Relaxed crystal structures

MgCd3Te4 (P-43m), relaxed in HSEsol:
{"group": "P-43m", "cell": {"a": 6.465}, "sites": [["Mg", "1a", 0, 0, 0], ["Cd", "3c", 0, 0.5, 0.5], ["Te", "4e", 0.2484, 0.2484, 0.2484]]}

Mg4Cd11SnTe16 (I-42m), relaxed in HSEsol:
{"group": "I-42m", "cell": {"a": 13, "c": 13.005}, "sites": [["Mg", "8i", 0.2468, 0.2468, 0.0001], ["Cd", "2a", 0, 0, 0], ["Cd", "4c", 0, 0.5, 0], ["Cd", "16j", 0.0004, 0.2532, 0.2471], ["Sn", "2b", 0, 0, 0.5], ["Te", "8i", 0.1243, 0.1243, 0.1251], ["Te", "8i", 0.1356, 0.1356, 0.6335], ["Te", "16j", 0.1244, 0.3734, 0.3774]]}

BaMg3Cd12Te16 (I-43m), relaxed in HSEsol:
{"group": "I-43m", "cell": {"a": 13.072}, "sites": [["Ba", "2a", 0, 0, 0], ["Mg", "6b", 0, 0.5, 0.5], ["Cd", "24g", 0.244, 0.244, 0.4999], ["Te", "8c", 0.144, 0.144, 0.144], ["Te", "24g", 0.121, 0.121, 0.626]]}

Mg4Cd11BeTe16 (I-42m), relaxed in HSEsol:
{"group": "I-42m", "cell": {"a": 12.839, "c": 12.797}, "sites": [["Mg", "8i", 0.2456, 0.2456, 0.4999], ["Cd", "2a", 0, 0, 0], ["Cd", "4c", 0, 0.5, 0], ["Cd", "16j", 0, 0.245, 0.2554], ["Be", "2b", 0, 0, 0.5], ["Te", "8i", 0.1122, 0.1122, 0.61], ["Te", "8i", 0.1279, 0.1279, 0.1231], ["Te", "16j", 0.1246, 0.3715, 0.8738]]}

Mg4HgCd11Te16 (I-42m), relaxed in HSEsol:
{"group": "I-42m", "cell": {"a": 12.94, "c": 12.947}, "sites": [["Mg", "8i", 0.2498, 0.2498, 0.0003], ["Hg", "2a", 0, 0, 0], ["Cd", "2b", 0, 0, 0.5], ["Cd", "4c", 0, 0.5, 0], ["Cd", "16j", 0.0002, 0.2499, 0.2501], ["Te", "8i", 0.1261, 0.1261, 0.3762], ["Te", "8i", 0.1259, 0.1259, 0.8757], ["Te", "16j", 0.1259, 0.3741, 0.1241]]}

SrMg3Cd12Te16 (I-43m), relaxed in HSEsol:
{"group": "I-43m", "cell": {"a": 13.036}, "sites": [["Sr", "2a", 0, 0, 0], ["Mg", "6b", 0, 0.5, 0.5], ["Cd", "24g", 0.2454, 0.2454, 0.5001], ["Te", "8c", 0.1386, 0.1386, 0.1386], ["Te", "24g", 0.1218, 0.1218, 0.6255]]}

Mg4Cd12Te15Se (R3m), relaxed in HSEsol:
{"group": "R3m", "cell": {"a": 18.222, "c": 11.162}, "sites": [["Mg", "3a", 0, 0, 0], ["Mg", "9b", 0.1663, 0.8337, 0.3504], ["Cd", "9b", 0.0795, 0.9205, 0.6872], ["Cd", "9b", 0.2504, 0.7496, 0.0147], ["Cd", "18c", 0.0835, 0.4157, 0.6836], ["Te", "9b", 0.0835, 0.9165, 0.4355], ["Te", "9b", 0.1668, 0.8332, 0.1011], ["Te", "9b", 0.2517, 0.7483, 0.7633], ["Te", "18c", 0.0858, 0.418, 0.4325], ["Se", "3a", 0, 0, 0.7682]]}

CaMg3Cd12Te16 (I-43m), relaxed in HSEsol:
{"group": "I-43m", "cell": {"a": 12.998}, "sites": [["Ca", "2a", 0, 0, 0], ["Mg", "6b", 0, 0.5, 0.5], ["Cd", "24g", 0.2469, 0.2469, 0.5002], ["Te", "8c", 0.1333, 0.1333, 0.1333], ["Te", "24g", 0.1225, 0.1225, 0.6251]]}

Mg4Cd11ZnTe16 (I-42m), relaxed in HSEsol:
{"group": "I-42m", "cell": {"a": 12.896, "c": 12.879}, "sites": [["Mg", "8i", 0.248, 0.248, 0.5001], ["Cd", "2a", 0, 0, 0], ["Cd", "4c", 0, 0.5, 0], ["Cd", "16j", 0, 0.2478, 0.2523], ["Zn", "2b", 0, 0, 0.5], ["Te", "8i", 0.1196, 0.1196, 0.3823], ["Te", "8i", 0.1268, 0.1268, 0.8765], ["Te", "16j", 0.1253, 0.373, 0.1251]]}
